Relaxed structures from a DFT study of these cases:
- Hf(NO3)4 adsorbed on a full inhibitor layer of bis(dimethylamino)dimethylsilane (bound by SiMe2(NMe2)2 → SiC4H12N* + C2H6N*; 1.3 per nm²) on bare W(110)
- the reaction Hf(NO3)4 → HfN4O12* (with its ring open) at a full inhibitor layer of bis(dimethylamino)dimethylsilane (bound by SiMe2(NMe2)2 → SiC4H12N* + C2H6N*; 1.3 per nm²) on bare W(110)
- the reaction Hf(NO3)4 → HfN4O12* (with its ring open) at a full inhibitor layer of bis(dimethylamino)dimethylsilane (bound by SiMe2(NMe2)2 → SiC4H12N* + C2H6N*; 1.3 per nm²), less one molecule per cell, on bare W(110)

They can include metastable forms and reference structures, such as a clean host or a free molecule. Learned potentials proposed many of the starting structures, and made any amorphous part.

A slab (C6H18HfN6O12SiW84), relaxed in r2SCAN+rVV10 with the first 42 atoms held:
128
Lattice="12.9382 0 0 -5.9863 11.47 0 0 0 27.5" pbc="T T F"
W 3.862 0.273 6
W 11.586 0.819 6
W 6.373 1.365 6
W 1.159 1.912 6
W 8.883 2.458 6
W 3.669 3.004 6
W -1.545 3.55 6
W 6.179 4.096 6
W 0.965 4.643 6
W 8.69 5.189 6
W 3.476 5.735 6
W -1.738 6.281 6
W 5.986 6.827 6
W 0.772 7.374 6
W 8.497 7.92 6
W 3.283 8.466 6
W -1.931 9.012 6
W 5.793 9.558 6
W 0.579 10.104 6
W -4.635 10.651 6
W 3.09 11.197 6
W 0 0 8.235
W 7.724 0.546 8.235
W 2.51 1.092 8.235
W 10.235 1.639 8.235
W 5.021 2.185 8.235
W -0.193 2.731 8.235
W 7.531 3.277 8.235
W 2.317 3.823 8.235
W 10.042 4.37 8.235
W 4.828 4.916 8.235
W -0.386 5.462 8.235
W 7.338 6.008 8.235
W 2.124 6.554 8.235
W -3.09 7.101 8.235
W 4.635 7.647 8.235
W -0.579 8.193 8.235
W 7.145 8.739 8.235
W 1.931 9.285 8.235
W -3.283 9.832 8.235
W 4.441 10.378 8.235
W -0.772 10.924 8.235
W -1.714 6.286 10.444
W 3.868 0.276 10.517
W 11.583 0.815 10.465
W 6.377 1.363 10.506
W 1.158 1.919 10.477
W 8.888 2.448 10.465
W 3.666 3.006 10.466
W -1.533 3.558 10.461
W 6.193 4.106 10.478
W 0.97 4.648 10.471
W 8.696 5.193 10.494
W 3.47 5.734 10.462
W 5.984 6.831 10.464
W 0.78 7.385 10.465
W 8.479 7.9 10.493
W 3.286 8.481 10.474
W -1.924 9.012 10.472
W 5.782 9.566 10.453
W 0.572 10.116 10.493
W -4.644 10.656 10.481
W 3.081 11.197 10.476
W 10.305 1.643 12.577
W -0.155 2.725 12.63
W 2.313 3.819 12.64
W 10.104 4.371 12.596
W 4.802 4.923 12.6
W -0.371 5.477 12.608
W 2.102 6.573 12.624
W 4.595 7.642 12.591
W -3.344 9.8 12.613
W 0.028 0.001 12.652
W 7.793 0.577 12.721
W 2.546 1.195 12.67
W 5.071 2.272 12.688
W 7.548 3.317 12.678
W -3.064 7.092 12.687
W -0.598 8.228 12.702
W 7.073 8.674 12.665
W 1.903 9.297 12.654
W 4.469 10.37 12.722
W 7.311 5.987 12.779
W -0.84 10.981 12.768
O -5.033 10.1 13.841
O -2.642 11.142 14.007
O 5.374 0.996 14.339
O 7.574 7.437 14.378
N 7.515 4.526 14.47
N -3.955 7.627 14.452
H 7.826 1.593 14.616
H 9.652 4.712 14.756
O -0.983 8.536 14.833
Si 2.672 10.51 14.837
H 5.42 4.366 14.888
N 4.505 10.434 14.999
H 10.923 1.04 15.219
H 4.453 8.32 15.247
C 8.706 4.621 15.327
C 8.14 0.798 15.352
C 6.381 4.456 15.415
H 6.048 9.069 15.484
O -3.655 8.144 15.638
H 6.277 11.428 15.58
C 11.181 0.081 15.673
N 5.101 1.017 15.655
C 4.977 9.192 15.652
Hf -2.554 9.925 15.68
H 8.966 1.283 15.871
H 7.287 0.705 16.027
H 8.789 3.733 15.963
H 6.355 5.357 16.037
H 8.672 5.513 15.963
O -0.067 6.905 16.039
N -0.711 7.907 15.986
H 6.461 3.572 16.061
H 2.12 8.401 16.131
O -1.033 11.264 16.123
C 2.016 9.476 16.27
O -4.169 11.305 16.254
H 0.965 9.729 16.408
H 10.927 0.103 16.741
H 4.789 9.234 16.731
O -1.243 8.535 16.953
H 2.541 9.766 17.186
N -4.196 10.927 17.491
O -3.298 10.038 17.745
O -4.968 11.345 18.293

A slab (C6H18HfN6O12SiW84), relaxed in r2SCAN+rVV10 with the first 42 atoms held:
128
Lattice="12.9382 0 0 -5.9863 11.47 0 0 0 27.5" pbc="T T F"
W 3.862 0.273 6
W 11.586 0.819 6
W 6.373 1.365 6
W 1.159 1.912 6
W 8.883 2.458 6
W 3.669 3.004 6
W -1.545 3.55 6
W 6.179 4.096 6
W 0.965 4.643 6
W 8.69 5.189 6
W 3.476 5.735 6
W -1.738 6.281 6
W 5.986 6.827 6
W 0.772 7.374 6
W 8.497 7.92 6
W 3.283 8.466 6
W -1.931 9.012 6
W 5.793 9.558 6
W 0.579 10.104 6
W -4.635 10.651 6
W 3.09 11.197 6
W 0 0 8.235
W 7.724 0.546 8.235
W 2.51 1.092 8.235
W 10.235 1.639 8.235
W 5.021 2.185 8.235
W -0.193 2.731 8.235
W 7.531 3.277 8.235
W 2.317 3.823 8.235
W 10.042 4.37 8.235
W 4.828 4.916 8.235
W -0.386 5.462 8.235
W 7.338 6.008 8.235
W 2.124 6.554 8.235
W -3.09 7.101 8.235
W 4.635 7.647 8.235
W -0.579 8.193 8.235
W 7.145 8.739 8.235
W 1.931 9.285 8.235
W -3.283 9.832 8.235
W 4.441 10.378 8.235
W -0.772 10.924 8.235
W 5.779 9.554 10.44
W -4.658 10.654 10.446
W 3.859 0.248 10.487
W 11.578 0.799 10.459
W 6.382 1.36 10.478
W 1.166 1.928 10.481
W 8.885 2.445 10.462
W 3.658 2.968 10.468
W -1.529 3.576 10.471
W 6.181 4.099 10.453
W 0.966 4.652 10.516
W 8.681 5.192 10.477
W 3.461 5.702 10.478
W -1.736 6.304 10.486
W 5.987 6.833 10.452
W 0.76 7.354 10.502
W 8.484 7.92 10.492
W 3.295 8.471 10.453
W -1.928 9.012 10.548
W 0.586 10.101 10.457
W 3.089 11.192 10.462
W 10.255 1.614 12.588
W 5.059 2.23 12.607
W -0.256 2.685 12.572
W 10.051 4.318 12.57
W 4.809 4.898 12.577
W 4.643 7.618 12.575
W 1.987 9.288 12.594
W 6.925 11.425 12.569
W 7.775 0.558 12.71
W 2.422 1.085 12.705
W 7.487 3.26 12.689
W 7.316 5.904 12.709
W 2.158 6.63 12.661
W -3.086 7.015 12.737
W 7.118 8.677 12.672
W -0.706 10.954 12.674
W 2.298 3.854 12.817
W -0.536 8.304 12.78
W -3.469 9.884 12.782
W 4.498 10.361 12.763
W -0.386 5.472 12.889
O 8.161 7.366 13.853
O 4.443 0.956 14.031
N 1.493 5.253 14.003
O -1.529 7.002 13.969
O -0.861 9.724 14.307
O 2.11 2.377 14.352
N 7.501 4.535 14.458
H 7.575 1.461 14.641
H 9.653 4.66 14.713
O -3.523 9.58 14.654
O 0.307 5.242 14.755
Si 2.601 10.431 14.826
H 5.413 4.412 14.895
N 4.435 10.441 15.03
H 10.713 1.068 15.23
C 8.702 4.682 15.288
H 4.488 8.332 15.285
Hf -2.271 10.939 15.284
C 7.92 0.662 15.36
C 6.378 4.5 15.413
H 6.037 9.165 15.535
H 12.138 0.081 15.552
C 11.05 0.132 15.683
N 2.192 2.23 15.682
C 4.957 9.229 15.697
H 8.708 5.642 15.815
H 8.683 1.18 15.944
H 7.051 0.473 15.99
O 2.424 1.003 15.978
H 8.769 3.866 16.016
H 6.365 5.413 16.02
H 6.456 3.63 16.079
H 2.25 8.257 16.066
H 0.845 9.32 16.098
C 1.933 9.294 16.175
N -1.63 6.735 16.295
O -0.784 7.34 16.733
H 10.822 0.143 16.757
H 4.756 9.266 16.774
O -0.811 11.408 16.94
H 2.22 9.662 17.166
O -2.323 9.906 17.249
N -1.304 10.527 17.744
O -0.857 10.3 18.825

A slab (C6H18HfN6O12SiW84, net moment 2.9 μB), relaxed in r2SCAN+rVV10 with the first 42 atoms held:
128
Lattice="12.9382 0 0 -5.9863 11.47 0 0 0 27.5" pbc="T T F"
W 3.862 0.273 6
W 11.586 0.819 6
W 6.373 1.365 6
W 1.159 1.912 6
W 8.883 2.458 6
W 3.669 3.004 6
W -1.545 3.55 6
W 6.179 4.096 6
W 0.965 4.643 6
W 8.69 5.189 6
W 3.476 5.735 6
W -1.738 6.281 6
W 5.986 6.827 6
W 0.772 7.374 6
W 8.497 7.92 6
W 3.283 8.466 6
W -1.931 9.012 6
W 5.793 9.558 6
W 0.579 10.104 6
W -4.635 10.651 6
W 3.09 11.197 6
W 0 0 8.235
W 7.724 0.546 8.235
W 2.51 1.092 8.235
W 10.235 1.639 8.235
W 5.021 2.185 8.235
W -0.193 2.731 8.235
W 7.531 3.277 8.235
W 2.317 3.823 8.235
W 10.042 4.37 8.235
W 4.828 4.916 8.235
W -0.386 5.462 8.235
W 7.338 6.008 8.235
W 2.124 6.554 8.235
W -3.09 7.101 8.235
W 4.635 7.647 8.235
W -0.579 8.193 8.235
W 7.145 8.739 8.235
W 1.931 9.285 8.235
W -3.283 9.832 8.235
W 4.441 10.378 8.235
W -0.772 10.924 8.235
W 5.781 9.551 10.436
W -4.658 10.647 10.447
W 3.844 0.25 10.495
W 11.571 0.805 10.466
W 6.373 1.361 10.485
W 1.151 1.921 10.478
W 8.881 2.437 10.47
W 3.663 2.971 10.462
W -1.531 3.565 10.467
W 6.18 4.091 10.46
W 0.959 4.645 10.514
W 8.683 5.186 10.477
W 3.473 5.715 10.461
W -1.734 6.299 10.483
W 5.991 6.831 10.451
W 0.765 7.353 10.495
W 8.492 7.917 10.493
W 3.294 8.472 10.45
W 0.578 10.107 10.464
W 3.084 11.193 10.462
W -1.927 9.009 10.551
W 10.267 1.612 12.587
W 5.022 2.224 12.629
W 10.065 4.303 12.564
W 4.815 4.909 12.577
W 4.647 7.621 12.573
W 1.992 9.3 12.597
W 6.915 11.367 12.553
W 7.747 0.552 12.725
W 2.43 1.077 12.701
W -0.209 2.656 12.659
W 7.483 3.256 12.696
W 2.321 3.893 12.717
W 7.332 5.902 12.706
W 2.163 6.641 12.655
W -3.065 6.991 12.748
W 7.124 8.663 12.671
W -0.722 10.963 12.688
W -0.521 8.296 12.776
W -3.467 9.877 12.801
W 4.479 10.35 12.765
W -0.384 5.467 12.865
O 1.441 2.454 13.862
O 8.184 7.369 13.85
N 1.51 5.243 13.971
O -1.508 6.99 13.959
O 4.325 0.962 14.082
O -0.832 9.703 14.279
N 7.5 4.539 14.458
H 7.536 1.452 14.639
O -3.466 9.594 14.649
H 9.651 4.62 14.729
O 0.33 5.192 14.712
Si 2.604 10.434 14.836
H 5.405 4.454 14.882
N 4.439 10.487 15.024
H 10.655 1.131 15.165
C 8.699 4.678 15.296
H 4.571 8.388 15.332
C 7.903 0.661 15.358
C 6.37 4.523 15.405
Hf -2.188 10.894 15.393
H 12.111 0.197 15.525
C 11.022 0.215 15.641
H 6.087 9.285 15.563
C 5.005 9.311 15.723
H 8.723 5.647 15.806
H 8.654 1.197 15.94
H 7.038 0.456 15.988
H 8.743 3.875 16.04
H 6.37 5.434 16.014
H 0.87 9.191 16.037
H 6.426 3.65 16.07
H 2.36 8.265 16.092
C 1.951 9.271 16.168
O 2.361 0.496 16.304
N -1.591 6.44 16.616
H 10.794 0.255 16.714
N 1.303 0.98 16.77
H 4.801 9.37 16.798
O -0.623 6.883 17.025
O -0.713 11.358 17.01
O -1.929 9.592 17.174
H 2.155 9.672 17.167
N -1.007 10.307 17.712
O -0.47 10.039 18.741
